Relaxed point defects in Hf2GeS4Se (P21/m)

Each is one defect in a periodic cell, named by the atoms that it adds and removes. Nearby atoms may have rearranged, and its site needn't be the most stable one. Unless it was free, the lattice is the bulk crystal's, which may come from another functional.

Hf in place of one Se atom (Ge12Hf25S48Se11, charge +3, atomic moments summing to 0.6 μB), relaxed in r2SCAN+rVV10:
96
Lattice="-11.8428 0 -0.1434 -5.9214 10.989 -0.0717 1.9351 0 -16.9303" pbc="T T T"
S -8.5 0.914 -16.511
S -8.518 4.578 -16.501
S -8.541 8.218 -16.498
S -2.675 0.918 -16.386
S -2.625 4.599 -16.432
S -2.602 8.238 -16.426
Hf -9.965 2.746 -15.595
Hf -4.037 2.83 -15.462
Hf -9.995 6.366 -15.507
Hf -9.958 9.986 -15.536
Hf -4.043 10.074 -15.514
Hf -4.082 6.449 -15.435
S 0.395 0.913 -14.388
S -11.362 4.517 -14.426
S -5.501 4.593 -14.358
S -11.425 8.223 -14.437
S -5.446 8.298 -14.353
S -5.539 0.914 -14.326
S -8.561 6.401 -13.369
S -8.543 10.027 -13.395
S -14.447 10.13 -13.41
S -8.533 2.677 -13.336
S -2.624 2.785 -13.318
S -2.649 6.423 -13.296
Hf -10.227 0.919 -12.456
Hf -9.994 8.168 -12.38
Hf -7 0.908 -12.296
Hf -3.882 0.902 -12.301
Hf -9.997 4.594 -12.297
Hf -4.056 4.638 -12.309
Hf -4.096 8.224 -12.213
S -11.419 10.115 -11.263
S -11.41 2.748 -11.248
S -5.509 2.694 -11.186
S -11.399 6.376 -11.241
S -5.47 6.429 -11.16
S -5.488 10.081 -11.171
Se -14.325 8.347 -10.267
Se -8.403 4.484 -10.189
Se -8.469 8.238 -10.185
Se -2.483 0.905 -10.061
Se -2.541 4.571 -10.107
Ge -15.705 10.382 -9.587
Ge -9.817 2.499 -9.478
Ge -9.934 6.357 -9.322
Ge -3.995 2.734 -9.175
Ge -3.999 6.472 -9.246
Ge -9.916 10.078 -9.245
Ge -11.672 4.5 -7.814
Ge -11.742 8.218 -7.802
Ge -5.833 0.906 -7.714
Ge -0.012 0.915 -7.673
Ge -5.809 4.594 -7.739
Ge -5.746 8.319 -7.747
Se -13.258 6.352 -7.063
Se -7.383 2.757 -6.971
Se -7.331 6.46 -7.004
Se -13.305 10.053 -7.025
Se -1.504 2.772 -6.854
Se -7.426 10.047 -6.933
S -10.401 0.914 -5.908
S -10.349 8.235 -5.86
S -4.439 0.915 -5.791
S -10.327 4.547 -5.848
S -4.428 4.579 -5.79
S -4.408 8.269 -5.775
Hf -11.798 2.74 -4.824
Hf -11.772 6.393 -4.842
Hf -5.854 6.424 -4.775
Hf -11.793 10.067 -4.817
Hf -5.881 10.079 -4.754
Hf -5.878 2.752 -4.749
S -13.246 4.58 -3.813
S -7.334 4.594 -3.763
S -13.249 8.219 -3.828
S -7.336 0.914 -3.749
S -1.414 0.914 -3.654
S -7.326 8.234 -3.743
S -16.327 10.067 -2.782
S -10.404 2.747 -2.709
S -10.414 6.419 -2.697
S -10.443 10.074 -2.679
S -4.524 2.746 -2.612
S -4.498 6.4 -2.626
Hf -11.838 0.911 -1.739
Hf -11.858 4.586 -1.731
Hf -5.984 4.59 -1.653
Hf -11.901 8.228 -1.719
Hf -5.94 8.233 -1.654
Hf -5.985 0.914 -1.62
S -13.321 6.385 -0.663
S -13.335 10.055 -0.655
S -7.413 2.76 -0.579
S -7.405 6.429 -0.593
S -7.381 10.078 -0.611
S -1.459 2.739 -0.543

Hf in place of one Se atom (Ge12Hf25S48Se11, charge +5, atomic moments summing to 0.6 μB), loosely relaxed in r2SCAN+rVV10:
96
Lattice="-11.8428 0 -0.1434 -5.9214 10.989 -0.0717 1.9351 0 -16.9303" pbc="T T T"
S -8.508 0.912 -16.478
S -8.506 4.558 -16.483
S -8.502 8.187 -16.515
S -2.625 0.914 -16.395
S -2.581 4.63 -16.444
S -2.585 8.258 -16.406
Hf -9.984 2.758 -15.622
Hf -9.892 9.96 -15.58
Hf -3.966 2.855 -15.508
Hf -9.99 6.357 -15.517
Hf -4.064 10.057 -15.545
Hf -4.071 6.459 -15.444
S -11.391 8.235 -14.458
S 0.353 0.913 -14.405
S -11.373 4.519 -14.429
S -5.465 4.58 -14.38
S -5.457 8.295 -14.356
S -5.459 0.914 -14.332
S -8.507 10.003 -13.397
S -8.593 2.636 -13.254
S -2.579 2.812 -13.32
S -8.572 6.368 -13.34
S -2.654 6.459 -13.269
S -14.511 10.177 -13.328
Hf -10.371 0.917 -12.457
Hf -6.947 0.906 -12.448
Hf -9.985 8.16 -12.395
Hf -3.697 0.913 -12.27
Hf -10.066 4.619 -12.277
Hf -4.049 4.659 -12.325
Hf -4.162 8.197 -12.195
S -5.483 2.629 -11.253
S -11.502 2.774 -11.255
S -11.4 10.185 -11.318
S -11.442 6.419 -11.246
S -5.512 6.39 -11.164
S -5.586 10.058 -11.188
Se -8.506 8.244 -10.162
Se -14.416 8.364 -10.219
Se -8.491 4.473 -10.144
Se -2.575 4.579 -10.082
Se -2.482 0.914 -9.993
Ge -15.897 10.301 -9.516
Ge -10.006 2.6 -9.4
Ge -9.983 6.381 -9.315
Ge -4.056 2.755 -9.173
Ge -4.047 6.455 -9.235
Ge -9.972 10.074 -9.239
Ge -11.643 4.468 -7.784
Ge -11.761 8.205 -7.805
Ge -5.877 0.908 -7.727
Ge -5.832 4.603 -7.729
Ge -5.725 8.344 -7.713
Ge -0.011 0.902 -7.618
Se -13.244 6.311 -7.084
Se -7.404 2.773 -6.964
Se -7.319 6.495 -7.008
Se -13.326 10.036 -7.031
Se -1.49 2.766 -6.851
Se -7.418 10.044 -6.912
S -10.37 0.91 -5.903
S -10.347 8.231 -5.888
S -4.446 0.913 -5.83
S -10.299 4.545 -5.849
S -4.423 4.578 -5.811
S -4.379 8.266 -5.776
Hf -11.766 2.737 -4.804
Hf -5.867 2.746 -4.758
Hf -11.754 6.397 -4.84
Hf -5.832 6.418 -4.768
Hf -11.785 10.07 -4.832
Hf -5.847 10.077 -4.729
S -13.225 4.57 -3.816
S -7.317 4.598 -3.766
S -13.235 8.211 -3.839
S -7.317 0.911 -3.748
S -1.386 0.912 -3.651
S -7.302 8.239 -3.739
S -16.294 10.068 -2.773
S -10.373 2.744 -2.705
S -10.388 6.409 -2.706
S -10.414 10.065 -2.705
S -4.495 2.75 -2.634
S -4.468 6.404 -2.63
Hf -11.809 0.911 -1.739
Hf -11.837 4.59 -1.741
Hf -5.957 4.588 -1.672
Hf -11.877 8.226 -1.744
Hf -5.914 8.223 -1.662
Hf -5.934 0.911 -1.643
S -13.298 6.384 -0.673
S -13.293 10.058 -0.655
S -1.454 2.735 -0.552
S -7.37 2.754 -0.579
S -7.379 6.427 -0.598
S -7.375 10.078 -0.623

Hf in place of one Se atom (Ge12Hf25S48Se11, charge -1, atomic moments summing to 0.6 μB), loosely relaxed in r2SCAN+rVV10:
96
Lattice="-11.8428 0 -0.1434 -5.9214 10.989 -0.0717 1.9351 0 -16.9303" pbc="T T T"
S -8.466 4.575 -16.459
S -14.388 8.239 -16.536
S -8.503 8.24 -16.503
S -8.435 0.913 -16.449
S -2.578 0.91 -16.426
S -2.58 4.574 -16.433
Hf -9.922 6.404 -15.472
Hf -9.949 10.063 -15.495
Hf -9.882 2.719 -15.43
Hf -4.023 2.746 -15.428
Hf -3.999 6.41 -15.399
Hf -3.962 10.095 -15.363
S -11.408 8.229 -14.468
S -5.495 0.914 -14.408
S 0.397 0.907 -14.428
S -11.336 4.539 -14.439
S -5.482 4.581 -14.395
S -5.416 8.271 -14.372
S -8.563 10.068 -13.376
S -2.634 2.741 -13.309
S -8.562 6.425 -13.333
S -2.642 6.391 -13.263
S -14.48 10.208 -13.272
S -8.561 2.602 -13.19
Hf -10.017 8.233 -12.371
Hf -10.407 0.912 -12.318
Hf -4.086 0.911 -12.329
Hf -10.027 4.587 -12.283
Hf -4.089 4.563 -12.305
Hf -4.111 8.223 -12.21
Hf -7.5 0.933 -11.35
S -11.443 6.385 -11.275
S -11.563 10.072 -11.35
S -5.604 2.749 -11.249
S -11.454 2.808 -11.18
S -5.507 6.418 -11.192
S -5.528 10.01 -11.109
Se -14.333 8.175 -10.277
Se -8.421 4.63 -10.183
Se -2.651 0.895 -10.081
Se -2.631 4.495 -10.061
Se -8.612 8.334 -10.106
Ge -15.32 10.472 -9.754
Ge -9.463 2.389 -9.631
Ge -10.034 6.412 -9.333
Ge -4.087 6.425 -9.263
Ge -10.243 10.2 -9.301
Ge -4.207 2.678 -9.227
Ge -6.741 0.905 -8.574
Ge -11.696 4.514 -7.815
Ge -5.871 4.573 -7.774
Ge -11.789 8.235 -7.838
Ge 0.239 0.912 -7.73
Ge -5.776 8.302 -7.749
Se -7.388 2.711 -6.971
Se -13.276 6.374 -7.025
Se -7.348 6.443 -6.958
Se -13.326 10.091 -7.044
Se -7.349 10.094 -6.903
Se -1.425 2.724 -6.828
S -10.318 4.576 -5.854
S -4.413 4.58 -5.869
S -10.336 8.233 -5.934
S -10.313 0.912 -5.848
S -4.36 0.909 -5.76
S -4.399 8.245 -5.783
Hf -11.645 10.149 -4.863
Hf -11.753 2.745 -4.83
Hf -5.711 2.671 -4.788
Hf -11.759 6.421 -4.834
Hf -5.833 6.396 -4.767
Hf -5.836 10.072 -4.76
S -7.246 0.915 -3.756
S -7.251 4.54 -3.778
S -13.184 4.585 -3.784
S -13.178 8.272 -3.849
S -7.263 8.227 -3.716
S -1.333 0.914 -3.618
S -16.25 10.07 -2.769
S -10.327 2.749 -2.697
S -10.361 6.422 -2.713
S -10.348 10.064 -2.691
S -4.422 2.749 -2.616
S -4.437 6.395 -2.645
Hf -11.756 0.915 -1.693
Hf -11.77 4.561 -1.688
Hf -5.907 4.58 -1.653
Hf -11.833 8.237 -1.724
Hf -5.878 0.911 -1.637
Hf -5.85 8.255 -1.621
S -13.236 6.388 -0.666
S -13.261 10.072 -0.691
S -13.191 2.736 -0.633
S -7.337 2.742 -0.62
S -7.313 6.424 -0.596
S -7.269 10.077 -0.567

Hf in place of one Ge atom (Ge11Hf25S48Se12, charge +2), loosely relaxed in r2SCAN+rVV10:
96
Lattice="-11.8428 0 -0.1434 -5.9214 10.989 -0.0717 1.9351 0 -16.9303" pbc="T T T"
S -8.512 0.91 -16.502
S -2.598 0.918 -16.509
S -8.511 4.584 -16.505
S -2.598 4.578 -16.511
S -8.507 8.24 -16.539
S -2.588 8.243 -16.471
Hf -9.941 2.748 -15.494
Hf -4.026 2.748 -15.467
Hf -9.94 6.434 -15.52
Hf -9.939 10.08 -15.511
Hf -4.018 6.402 -15.441
Hf -4.022 10.048 -15.449
S -11.373 8.245 -14.469
S -5.452 0.913 -14.426
S -11.374 4.577 -14.424
S -5.453 4.58 -14.427
S -5.454 8.235 -14.398
S 0.465 0.916 -14.285
S -14.431 10.068 -13.469
S -8.516 2.746 -13.406
S -2.601 2.744 -13.37
S -8.503 6.418 -13.398
S -2.599 6.414 -13.353
S -8.52 10.068 -13.423
Hf -9.932 0.877 -12.423
Hf -9.921 4.615 -12.424
Hf -9.963 8.25 -12.38
Hf -4.033 0.921 -12.33
Hf -4.03 4.569 -12.332
Hf -4.043 8.228 -12.31
S -5.472 2.747 -11.3
S -11.34 6.397 -11.28
S -5.44 6.411 -11.253
S -11.365 10.066 -11.322
S -5.425 10.082 -11.21
S -11.227 2.751 -11.135
Se -8.259 0.809 -10.267
Se -8.253 4.669 -10.259
Se -14.323 8.192 -10.269
Se -8.407 8.285 -10.189
Se -2.499 0.947 -10.142
Se -2.497 4.542 -10.145
Ge -9.926 6.485 -9.356
Ge -15.847 9.99 -9.433
Ge -9.965 10.115 -9.392
Hf -9.602 2.74 -9.314
Ge -4.086 2.746 -9.348
Ge -4.035 6.368 -9.321
Ge -5.994 0.858 -7.881
Ge -6.013 4.63 -7.884
Ge -11.679 8.217 -7.864
Ge -5.774 8.262 -7.791
Ge -11.551 4.42 -7.673
Ge 0.26 1.075 -7.539
Se -13.126 6.25 -7.153
Se -7.631 2.741 -7.121
Se -13.348 9.95 -7.074
Se -7.226 10.231 -7.078
Se -7.437 6.53 -6.992
Se -1.428 2.758 -6.806
S -4.593 0.959 -5.931
S -4.603 4.537 -5.936
S -10.347 8.264 -5.891
S -4.432 8.221 -5.824
S -10.279 0.939 -5.73
S -10.268 4.558 -5.715
Hf -11.821 10.083 -4.874
Hf -5.986 2.747 -4.754
Hf -11.752 6.425 -4.795
Hf -5.901 6.402 -4.799
Hf -11.779 2.751 -4.714
Hf -5.839 10.064 -4.727
S -7.388 0.893 -3.784
S -13.237 4.601 -3.799
S -7.389 4.597 -3.782
S -13.247 8.212 -3.849
S -7.331 8.272 -3.78
S -1.394 0.899 -3.656
S -4.557 2.748 -2.752
S -16.33 10.066 -2.771
S -10.443 10.087 -2.761
S -10.404 6.42 -2.696
S -4.52 6.4 -2.69
S -10.406 2.748 -2.633
Hf -11.872 0.907 -1.661
Hf -11.873 4.59 -1.663
Hf -11.87 8.26 -1.711
Hf -5.982 0.906 -1.647
Hf -5.981 4.59 -1.65
Hf -5.951 8.224 -1.643
S -13.307 6.421 -0.661
S -13.313 10.068 -0.695
S -7.398 2.748 -0.633
S -7.392 6.414 -0.624
S -7.387 10.061 -0.593
S -1.465 2.749 -0.509

Hf in place of one Ge atom (Ge11Hf25S48Se12, charge +1, atomic moments summing to 0.6 μB), loosely relaxed in r2SCAN+rVV10:
96
Lattice="-11.8428 0 -0.1434 -5.9214 10.989 -0.0717 1.9351 0 -16.9303" pbc="T T T"
S -8.515 0.911 -16.509
S -2.606 0.916 -16.508
S -8.514 4.583 -16.508
S -2.603 4.577 -16.508
S -8.511 8.242 -16.542
S -2.592 8.241 -16.471
Hf -9.939 2.748 -15.493
Hf -4.031 2.747 -15.463
Hf -9.942 6.428 -15.511
Hf -9.944 10.074 -15.509
Hf -4.023 6.405 -15.44
Hf -4.022 10.054 -15.442
S -11.371 8.241 -14.463
S -5.457 0.913 -14.427
S -11.365 4.577 -14.421
S -5.457 4.579 -14.426
S -5.45 8.238 -14.395
S 0.474 0.916 -14.281
S -14.425 10.065 -13.478
S -8.506 2.744 -13.407
S -2.601 2.744 -13.373
S -8.5 6.418 -13.405
S -2.595 6.404 -13.361
S -8.516 10.078 -13.428
Hf -9.917 0.882 -12.404
Hf -9.908 4.604 -12.4
Hf -9.945 8.25 -12.37
Hf -4.034 0.919 -12.328
Hf -4.029 4.569 -12.33
Hf -4.028 8.226 -12.301
S -5.473 2.747 -11.297
S -11.32 6.398 -11.275
S -5.436 6.409 -11.256
S -11.362 10.069 -11.329
S -5.399 10.078 -11.2
S -11.237 2.747 -11.146
Se -8.266 0.785 -10.257
Se -14.306 8.163 -10.284
Se -2.492 4.536 -10.153
Se -8.268 4.695 -10.246
Se -8.391 8.314 -10.202
Se -2.502 0.948 -10.148
Ge -9.886 6.464 -9.351
Ge -15.8 10.018 -9.421
Ge -9.961 10.109 -9.392
Hf -9.628 2.737 -9.289
Ge -4.079 2.748 -9.347
Ge -4.022 6.372 -9.322
Ge -5.984 0.863 -7.87
Ge -6 4.63 -7.871
Ge -11.709 8.196 -7.851
Ge -5.798 8.288 -7.777
Ge -11.529 1.089 -7.736
Ge -11.506 4.41 -7.729
Se -7.606 2.743 -7.103
Se -13.166 6.268 -7.116
Se -13.353 9.965 -7.064
Se -7.443 6.52 -6.988
Se -7.257 10.219 -7.041
Se -1.408 2.756 -6.849
S -4.584 0.957 -5.918
S -4.595 4.543 -5.92
S -10.358 8.262 -5.882
S -4.445 8.224 -5.81
S -10.282 0.928 -5.744
S -10.274 4.566 -5.731
Hf -11.826 10.081 -4.871
Hf -5.993 2.746 -4.769
Hf -11.776 2.751 -4.757
Hf -11.783 6.423 -4.819
Hf -5.914 6.407 -4.799
Hf -5.87 10.067 -4.747
S -7.391 0.896 -3.779
S -13.243 4.586 -3.801
S -7.392 4.593 -3.776
S -13.257 8.223 -3.844
S -7.343 8.264 -3.77
S -1.402 0.913 -3.658
S -4.565 2.749 -2.751
S -16.342 10.07 -2.777
S -10.446 10.087 -2.757
S -10.418 6.414 -2.702
S -4.529 6.4 -2.687
S -10.414 2.747 -2.648
Hf -11.876 0.91 -1.675
Hf -5.986 0.904 -1.652
Hf -11.876 4.586 -1.674
Hf -11.874 8.248 -1.713
Hf -5.985 4.59 -1.65
Hf -5.955 8.235 -1.643
S -13.309 6.418 -0.663
S -13.315 10.067 -0.691
S -7.401 2.746 -0.63
S -7.395 6.416 -0.621
S -7.389 10.065 -0.592
S -1.467 2.747 -0.505

Ge in place of one S atom (Ge13Hf24S47Se12, charge -2), loosely relaxed in r2SCAN+rVV10:
96
Lattice="-11.8428 0 -0.1434 -5.9214 10.989 -0.0717 1.9351 0 -16.9303" pbc="T T T"
S -14.398 8.238 -16.607
S -8.475 0.912 -16.533
S -2.567 0.921 -16.451
S -8.476 4.581 -16.533
S -2.564 4.565 -16.455
S -8.479 8.237 -16.533
Hf -9.903 2.745 -15.491
Hf -9.904 6.42 -15.494
Hf -4.032 2.745 -15.385
Hf -3.987 6.372 -15.38
Hf -9.916 10.104 -15.45
Hf -3.979 10.058 -15.421
S -5.471 0.899 -14.453
S -11.346 4.575 -14.482
S -5.471 4.589 -14.456
S -11.354 8.233 -14.474
S -5.427 8.24 -14.406
S 0.505 0.91 -14.335
S -14.421 10.067 -13.474
S -8.509 2.75 -13.409
S -8.507 6.404 -13.401
S -8.535 10.089 -13.397
S -2.605 2.743 -13.335
S -2.612 6.382 -13.322
Hf -9.938 0.894 -12.363
Hf -9.953 4.585 -12.367
Hf -9.938 8.272 -12.373
Hf -4.014 8.196 -12.299
Hf -4.104 0.982 -12.225
Hf -4.119 4.496 -12.227
Ge -5.932 2.733 -11.446
S -11.324 2.738 -11.277
S -11.366 6.397 -11.315
S -11.393 10.013 -11.291
S -5.447 10.079 -11.252
S -5.478 6.464 -11.222
Se -8.309 0.899 -10.26
Se -8.325 4.588 -10.257
Se -14.329 8.234 -10.267
Se -8.401 8.237 -10.198
Se -2.541 0.922 -10.099
Se -2.544 4.564 -10.106
Ge -4.275 2.745 -9.536
Ge -15.872 10.089 -9.479
Ge -9.827 2.736 -9.392
Ge -9.944 6.383 -9.403
Ge -9.964 10.058 -9.381
Ge -4.047 6.409 -9.311
Ge -5.815 0.935 -7.809
Ge -11.784 4.571 -7.839
Ge -5.819 4.564 -7.807
Ge -11.779 8.234 -7.839
Ge -5.856 8.254 -7.769
Ge 0.055 0.926 -7.7
Se -7.369 2.748 -6.97
Se -13.32 6.394 -7.007
Se -13.316 10.064 -7.016
Se -1.483 2.75 -6.856
Se -7.395 6.422 -6.942
Se -7.4 10.089 -6.936
S -10.363 0.917 -5.902
S -10.363 4.578 -5.9
S -10.366 8.231 -5.897
S -4.437 0.911 -5.832
S -4.439 4.581 -5.833
S -4.445 8.246 -5.826
Hf -11.79 10.074 -4.855
Hf -11.773 2.749 -4.845
Hf -5.845 2.748 -4.771
Hf -11.785 6.414 -4.824
Hf -5.871 6.408 -4.78
Hf -5.86 10.07 -4.755
S -7.297 0.92 -3.753
S -13.224 4.574 -3.808
S -7.3 4.57 -3.753
S -13.221 8.236 -3.813
S -1.378 0.918 -3.666
S -7.3 8.244 -3.742
S -16.306 10.073 -2.806
S -10.385 2.745 -2.725
S -4.467 2.745 -2.661
S -10.389 6.407 -2.731
S -4.469 6.402 -2.661
S -10.393 10.079 -2.733
Hf -11.823 0.91 -1.7
Hf -11.825 4.579 -1.699
Hf -11.823 8.261 -1.679
Hf -5.915 0.917 -1.615
Hf -5.913 4.575 -1.617
Hf -5.9 8.22 -1.61
S -13.259 2.741 -0.685
S -13.258 6.409 -0.678
S -13.263 10.07 -0.694
S -7.353 2.745 -0.626
S -7.339 6.409 -0.623
S -7.334 10.068 -0.605

Ge in place of one S atom (Ge13Hf24S47Se12, charge -1, atomic moments summing to 0.6 μB), relaxed in r2SCAN+rVV10:
96
Lattice="-11.8428 0 -0.1434 -5.9214 10.989 -0.0717 1.9351 0 -16.9303" pbc="T T T"
S -14.407 8.243 -16.605
S -8.489 0.916 -16.534
S -8.491 4.575 -16.533
S -2.572 4.566 -16.452
S -8.49 8.243 -16.526
S -2.578 0.92 -16.449
Hf -9.923 2.742 -15.501
Hf -9.915 6.414 -15.497
Hf -9.933 10.087 -15.466
Hf -4.037 2.748 -15.409
Hf -4 6.394 -15.4
Hf -3.991 10.066 -15.423
S -5.477 0.897 -14.454
S -11.359 4.574 -14.471
S -5.466 4.6 -14.457
S -11.366 8.226 -14.47
S -5.439 8.248 -14.402
S 0.483 0.911 -14.329
S -14.431 10.074 -13.469
S -8.519 2.741 -13.415
S -8.513 6.404 -13.4
S -8.55 10.08 -13.379
S -2.673 2.74 -13.291
S -2.612 6.412 -13.319
Hf -9.954 0.9 -12.371
Hf -9.952 4.576 -12.379
Hf -9.955 8.252 -12.369
Hf -4.135 0.923 -12.258
Hf -4.104 4.57 -12.263
Hf -4.028 8.223 -12.299
Ge -5.927 2.756 -11.47
S -11.333 2.742 -11.28
S -11.338 6.383 -11.275
S -11.412 10 -11.276
S -5.482 6.468 -11.21
S -5.433 10.084 -11.214
Se -8.306 4.542 -10.254
Se -14.321 8.217 -10.268
Se -8.339 0.908 -10.234
Se -8.395 8.256 -10.202
Se -2.56 0.935 -10.116
Se -2.548 4.549 -10.117
Ge -4.267 2.739 -9.564
Ge -9.855 2.738 -9.377
Ge -9.883 6.396 -9.371
Ge -15.837 10.066 -9.443
Ge -9.972 10.064 -9.373
Ge -4.044 6.404 -9.301
Ge -5.805 0.93 -7.788
Ge -11.781 4.571 -7.835
Ge -5.825 4.57 -7.793
Ge -11.745 8.224 -7.826
Ge -5.847 8.252 -7.76
Ge 0.062 0.925 -7.695
Se -7.37 2.741 -6.961
Se -13.312 6.403 -7.006
Se -13.29 10.047 -7.02
Se -1.478 2.749 -6.864
Se -7.389 6.428 -6.937
Se -7.395 10.088 -6.935
S -10.357 0.916 -5.9
S -10.357 4.576 -5.896
S -10.346 8.232 -5.882
S -4.428 0.911 -5.823
S -4.435 4.581 -5.832
S -4.434 8.245 -5.823
Hf -11.772 2.748 -4.847
Hf -5.844 2.747 -4.768
Hf -11.778 6.41 -4.83
Hf -5.86 6.413 -4.774
Hf -11.776 10.071 -4.844
Hf -5.856 10.072 -4.761
S -7.296 0.914 -3.759
S -13.223 4.575 -3.821
S -7.297 4.575 -3.757
S -13.219 8.235 -3.817
S -1.379 0.916 -3.678
S -7.299 8.246 -3.748
S -16.299 10.074 -2.807
S -10.381 2.748 -2.73
S -4.462 2.746 -2.658
S -10.379 6.407 -2.731
S -4.455 6.408 -2.664
S -10.379 10.071 -2.73
Hf -11.822 0.912 -1.719
Hf -11.825 4.58 -1.716
Hf -11.82 8.249 -1.701
Hf -5.906 0.909 -1.634
Hf -5.904 4.586 -1.635
Hf -5.897 8.229 -1.632
S -13.258 2.743 -0.692
S -13.257 6.407 -0.683
S -13.259 10.064 -0.694
S -7.342 2.746 -0.633
S -7.336 6.416 -0.625
S -7.33 10.07 -0.613

Ge in place of one Se atom (Ge13Hf24S48Se11, charge -2), loosely relaxed in r2SCAN+rVV10:
96
Lattice="-11.8428 0 -0.1434 -5.9214 10.989 -0.0717 1.9351 0 -16.9303" pbc="T T T"
S -14.397 8.236 -16.6
S -8.467 0.916 -16.517
S -8.477 4.583 -16.533
S -2.556 4.577 -16.461
S -8.48 8.239 -16.534
S -2.545 0.914 -16.449
Hf -9.906 2.721 -15.455
Hf -9.906 6.402 -15.504
Hf -9.905 10.066 -15.505
Hf -3.983 2.749 -15.431
Hf -3.98 6.412 -15.429
Hf -3.985 10.096 -15.384
S -11.348 4.579 -14.475
S -11.348 8.241 -14.485
S -5.428 0.913 -14.415
S -5.423 4.574 -14.41
S -5.423 8.237 -14.401
S 0.526 0.913 -14.306
S -14.415 10.045 -13.462
S -8.492 2.773 -13.39
S -8.512 6.413 -13.396
S -8.515 10.072 -13.392
S -2.592 2.741 -13.318
S -2.586 6.403 -13.324
Hf -9.945 4.563 -12.358
Hf -9.955 8.229 -12.36
Hf -4.045 0.909 -12.298
Hf -4.028 4.58 -12.286
Hf -4.021 8.247 -12.283
Hf -9.885 0.912 -12.227
S -11.391 2.746 -11.33
S -5.47 2.744 -11.264
S -11.377 6.408 -11.319
S -11.399 10.073 -11.341
S -5.448 6.405 -11.24
S -5.46 10.069 -11.247
Se -14.342 8.21 -10.264
Ge -8.285 0.913 -10.168
Se -8.432 4.596 -10.188
Se -8.455 8.259 -10.183
Se -2.544 0.907 -10.105
Se -2.52 4.549 -10.114
Ge -15.854 10.135 -9.476
Ge -9.957 2.67 -9.416
Ge -9.966 6.414 -9.374
Ge -4.119 2.703 -9.263
Ge -4.029 6.396 -9.299
Ge -10.054 10.111 -9.337
Ge -6.479 0.92 -8.38
Ge -11.764 4.542 -7.872
Ge -5.922 4.571 -7.767
Ge -11.84 8.254 -7.841
Ge -5.85 8.274 -7.793
Ge 0.077 0.912 -7.71
Se -13.354 6.429 -7.001
Se -13.358 10.08 -7.006
Se -1.483 2.74 -6.872
Se -7.437 2.751 -6.926
Se -7.436 6.398 -6.922
Se -7.412 10.081 -6.939
S -10.375 0.914 -5.905
S -10.392 4.578 -5.905
S -4.45 4.595 -5.861
S -10.374 8.225 -5.931
S -4.401 0.915 -5.792
S -4.473 8.24 -5.831
Hf -11.796 2.754 -4.852
Hf -11.824 6.43 -4.859
Hf -11.679 10.143 -4.879
Hf -5.756 2.684 -4.807
Hf -5.901 6.391 -4.783
Hf -5.876 10.066 -4.779
S -7.287 4.532 -3.76
S -13.235 4.577 -3.81
S -13.21 8.287 -3.835
S -7.266 0.915 -3.74
S -1.38 0.915 -3.655
S -7.311 8.241 -3.733
S -16.308 10.072 -2.807
S -10.388 2.744 -2.735
S -10.4 6.411 -2.748
S -4.477 6.411 -2.672
S -10.358 10.067 -2.715
S -4.434 2.754 -2.643
Hf -11.825 0.912 -1.703
Hf -11.822 4.57 -1.702
Hf -5.908 4.578 -1.661
Hf -11.833 8.241 -1.735
Hf -5.876 0.918 -1.646
Hf -5.901 8.251 -1.624
S -13.246 2.744 -0.672
S -13.257 6.41 -0.685
S -13.247 10.082 -0.686
S -7.325 2.738 -0.611
S -7.334 6.406 -0.609
S -7.328 10.071 -0.598
